Relaxed structures: amorphous SiO2/HfO2 with an oxide layer of 75% Bi and 25% B

Each slab has the added oxide between SiO2 below and HfO2 above. Learned potentials melted, quenched and relaxed it. DFT then relaxed only its middle, for up to 12 steps.

A slab (B2Bi6Hf24O108Si24), relaxed in r2SCAN:
164
Lattice="10.5 0 0 0 10.5 0 0 0 29" pbc="T T F"
O 7.371 4.934 5.187
O 4.651 5.591 5.159
O 1.428 1.684 5.434
O 9.384 2.866 5.429
O 2.756 3.813 5.395
O 6.246 7.569 5.374
O 9.777 0.232 5.699
Si 6.162 5.963 5.676
O 4.251 1.66 5.861
Si 10.389 1.69 6.003
O 6.855 2.518 6.039
Si 8.045 3.649 6.016
Si 3.29 5.213 5.978
O 2.093 6.323 5.99
O 6.211 10.37 6
Si 2.782 2.344 6.083
O 8.3 8.687 6.147
O 0.492 8.458 6.337
Si 6.706 8.83 6.32
Si 5.757 1.38 6.474
Si 9.676 9.382 6.582
Si 1.117 7.121 7.029
O 6.214 5.723 7.282
O 8.59 4.231 7.455
O 3.717 4.89 7.508
O 10.267 6.33 7.515
O 10.495 1.789 7.634
O 2.528 2.356 7.702
O 6.161 8.542 7.817
O 5.701 1.542 8.087
O 9.468 9.701 8.153
O 0.676 4.146 8.319
Si 9.78 4.975 8.281
Si 5.046 5.304 8.313
O 2.06 7.514 8.3
Si 1.121 2.605 8.476
O 3.55 9.683 9.022
O 5.311 3.95 9.213
O 4.953 6.657 9.255
Si 6.037 7.912 9.298
Si 2.329 8.67 9.391
Si 5.662 2.373 9.452
Si 10.028 9.362 9.625
O 1.097 9.691 9.56
O 9.164 5.33 9.716
O 7.383 7.276 9.889
O 1.126 2.234 10.034
O 9.905 7.808 10.028
O 7.091 2.415 10.249
O 4.689 1.344 10.278
O 5.689 9.184 10.275
Si 4.433 10.247 10.279
Si 8.787 6.721 10.462
O 2.625 7.966 10.834
O 9.332 10.225 10.787
Si 0.921 2.593 11.612
O 3.658 9.94 11.685
Si 7.276 2.434 11.849
O 10.332 3.731 11.914
B 3.108 8.681 11.914
O 8.754 6.489 12.046
O 2.387 3.035 12.159
Si 9.557 0.342 12.262
O 0.451 1.177 12.343
O 8.373 1.419 12.419
O 5.9 2.081 12.603
O 7.537 3.878 12.606
O 3.109 8.172 13.155
Bi 9.303 4.964 13.342
O 9.335 9.788 13.464
Si 2.932 2.955 13.685
Bi 4.388 6.629 13.764
O 3.601 1.473 13.916
O 4.162 3.989 13.963
Bi 5.87 0.101 14.236
Hf 6.077 3.419 14.194
O 0.307 7.931 14.605
O 5.838 7.915 14.568
B 3.081 0.429 14.668
O 1.718 3.167 14.698
Si 9.594 8.947 14.866
O 1.785 0.26 14.956
O 7.158 4.825 15.059
O 4.044 10.121 15.197
O 6.381 1.864 15.28
O 8.298 8.024 15.327
O 3.293 6.524 15.483
Bi 0.498 1.724 15.698
Si 6.755 8.108 15.887
O 0.396 5.456 15.985
Hf 1.463 7.077 15.969
O 9.903 10.037 16.022
O 6.57 9.716 16.22
O 6.216 7.254 17.184
Bi 7.304 4.946 17.287
O 1.326 8.608 17.444
O 9.111 3.621 17.5
O 1.425 1.003 17.609
O 1.841 3.589 17.706
O 5.122 4.022 17.679
O 9.078 6.295 17.77
Bi 3.599 10.338 17.825
O 8.864 1.065 17.858
O 5.402 1.205 17.875
Hf 0.11 4.908 17.936
O 1.921 6.19 17.883
Hf 7.112 0.024 18.065
Hf 10.374 10.056 18.121
Hf 3.406 4.746 18.217
O 8.564 9.04 18.253
O 3.571 8.562 19.068
O 6.09 9.256 19.175
Hf 1.728 2.262 19.332
Hf 8.861 2.472 19.312
Hf 5.443 2.574 19.333
O 7.157 3.602 19.337
Hf 5.413 7.498 19.277
Hf 1.801 7.616 19.316
Hf 8.959 7.435 19.368
O 0.109 3.514 19.583
O 3.374 0.899 19.693
O 3.526 3.433 19.668
O 3.742 6.15 19.707
O 0.145 8.738 19.666
O 0.094 0.928 19.789
O 7.136 1.13 19.824
O 0.152 6.187 19.767
O 7.123 6.496 19.774
O 1.853 2.145 21.448
O 5.347 2.143 21.442
O 8.856 2.147 21.441
O 1.853 7.394 21.445
O 5.35 7.394 21.445
O 8.854 7.397 21.442
O 1.851 4.872 21.638
O 5.348 4.873 21.634
O 8.85 4.875 21.635
O 1.853 10.12 21.636
O 5.349 10.123 21.64
O 8.853 10.126 21.637
Hf 0.104 0.743 21.929
Hf 3.601 0.741 21.934
Hf 7.101 0.74 21.927
Hf 0.1 5.991 21.928
Hf 3.599 5.992 21.93
Hf 7.1 5.992 21.928
Hf 1.85 3.407 23.03
Hf 5.349 3.406 23.023
Hf 8.85 3.405 23.023
Hf 1.851 8.656 23.028
Hf 5.351 8.655 23.029
Hf 8.852 8.658 23.025
O 0.101 2.117 23.4
O 3.602 2.118 23.402
O 7.102 2.116 23.393
O 7.098 4.556 23.45
O 0.101 7.368 23.396
O 3.6 7.367 23.4
O 7.102 7.367 23.397
O 0.098 4.558 23.454
O 3.601 4.559 23.456
O 0.101 9.81 23.454
O 3.599 9.808 23.46
O 7.101 9.808 23.453

A slab (B2Bi6Hf24O108Si24), relaxed in r2SCAN:
164
Lattice="10.5 0 0 0 10.5 0 0 0 30" pbc="T T F"
O 0.847 8.879 5.409
O 0.932 1.259 5.624
O 0.265 6.257 5.736
O 2.784 7.264 5.751
Si 1.23 7.497 6.179
O 1.045 3.868 6.329
Si 0.783 10.255 6.26
O 8.918 4.305 6.398
O 5.348 8.243 6.361
O 4.71 5.647 6.489
Si 10.377 4.962 6.642
Si 4.135 7.156 6.608
Si 1.398 2.364 6.753
O 9.794 10.191 6.856
O 8.168 1.87 6.979
O 4.761 0.127 7.145
O 2.973 2.084 7.055
O 6.418 3.913 7.176
O 2.071 10.156 7.278
Si 7.937 3.423 7.353
Si 5.804 9.42 7.429
O 7.31 9.97 7.361
Si 8.584 0.428 7.603
Si 3.33 0.616 7.684
Si 5.347 4.935 7.804
O 1.03 7.616 7.808
O 0.608 2.029 8.134
O 10.328 5.417 8.205
O 3.703 7.353 8.167
O 4.253 4.157 8.713
O 5.888 6.121 8.826
O 8.192 3.64 8.926
O 5.713 8.797 8.933
Si 0.256 6.779 8.973
O 9.165 0.664 9.125
Si 4.938 7.411 9.223
O 3.46 0.611 9.292
Si 10.496 1.476 9.514
O 9.487 7.547 9.681
O 2.581 2.848 10.165
O 1.264 6.539 10.202
O 1.097 0.59 10.284
Si 3.835 3.863 10.252
Si 8.659 3.402 10.433
Si 2.581 1.27 10.478
O 10.105 2.663 10.497
O 4.418 7.618 10.727
O 3.293 5.196 10.926
O 9.029 4.875 10.984
O 7.581 2.555 11.216
Si 9.012 7.702 11.23
O 4.998 3.365 11.256
Si 1.98 5.886 11.494
O 7.441 7.304 11.502
O 9.215 9.212 11.793
Bi 6.777 0.777 11.874
O 2.995 1.021 11.988
O 0.97 4.866 12.262
Si 9.885 5.19 12.327
O 9.863 6.822 12.316
Si 4.058 7.729 12.306
O 2.591 7.007 12.508
Si 5.277 3.304 12.895
O 3.866 9.194 12.921
Bi 1.926 10.014 12.957
O 5.315 7.071 13.09
Si 6.902 7.318 13.056
O 5.616 1.758 13.246
O 8.312 0.626 13.276
O 6.636 4.137 13.259
Si 8.806 9.605 13.371
O 9.049 4.416 13.47
B 7.73 4.811 13.61
O 7.453 8.698 13.706
O 4.039 3.767 13.802
O 7.572 6.153 13.969
O 10.04 9.336 14.341
O 1.758 0.506 14.833
Bi 3.816 2.555 15.604
B 1.133 1.441 15.707
O 1.66 2.683 15.808
O 2.423 8.738 15.984
Hf 0.52 9.352 16.152
O 8.718 4.635 16.362
O 0.134 0.847 16.474
Bi 2.905 6.101 16.633
Bi 8.014 6.486 16.57
O 4.446 0.096 16.71
O 4.212 4.321 16.718
O 9.976 7.767 16.674
O 4.598 7.712 16.752
Si 3.775 9.145 16.828
Bi 10.099 4.038 18.216
O 1.246 6.281 18.212
O 0.929 9.478 18.261
O 6.149 2.403 18.423
O 6.249 5.895 18.434
O 8.862 2.223 18.463
O 0.971 2.264 18.532
O 8.884 6.225 18.546
O 3.499 9.12 18.468
O 3.681 2.374 18.563
O 3.717 5.938 18.601
O 6.084 9.36 18.621
O 8.946 9.455 18.597
Hf 5.042 0.71 18.785
Hf 4.979 4.088 18.797
Hf 10.248 7.755 18.839
Hf 10.231 0.701 18.865
Hf 5.104 7.595 18.964
Hf 7.601 2.424 20.027
Hf 2.286 2.456 20.035
O 1.259 4.245 20.129
Hf 7.622 5.849 20.111
Hf 2.279 5.924 20.088
Hf 2.317 9.423 20.116
Hf 7.592 9.419 20.087
O 1.195 0.588 20.337
O 6.488 0.694 20.261
O 6.438 4.145 20.258
O 1.199 7.721 20.315
O 3.778 0.536 20.421
O 8.961 4.176 20.39
O 6.53 7.601 20.381
O 9.006 0.687 20.538
O 3.769 4.175 20.472
O 3.787 7.672 20.541
O 9.043 7.7 20.55
O 2.627 2.419 22.178
O 7.874 2.417 22.175
O 2.622 5.911 22.18
O 7.871 5.911 22.182
O 2.625 9.41 22.182
O 7.873 9.408 22.18
O 5.151 2.412 22.37
O 10.399 2.414 22.375
O 5.148 5.911 22.378
O 10.397 5.913 22.384
O 5.149 9.411 22.375
O 10.399 9.41 22.378
Hf 4.037 0.662 22.664
Hf 9.287 0.662 22.662
Hf 4.034 4.161 22.663
Hf 9.284 4.162 22.667
Hf 4.034 7.66 22.664
Hf 9.284 7.662 22.67
Hf 1.371 2.413 23.762
Hf 6.621 2.413 23.759
Hf 1.37 5.911 23.767
Hf 6.619 5.91 23.765
Hf 1.37 9.41 23.765
Hf 6.619 9.41 23.763
O 2.665 0.664 24.134
O 7.913 0.664 24.129
O 2.662 4.161 24.137
O 7.913 4.161 24.139
O 2.662 7.661 24.135
O 7.911 7.662 24.14
O 0.224 0.663 24.188
O 5.474 0.664 24.188
O 0.222 4.16 24.194
O 5.472 4.16 24.188
O 0.221 7.664 24.198
O 5.471 7.662 24.191
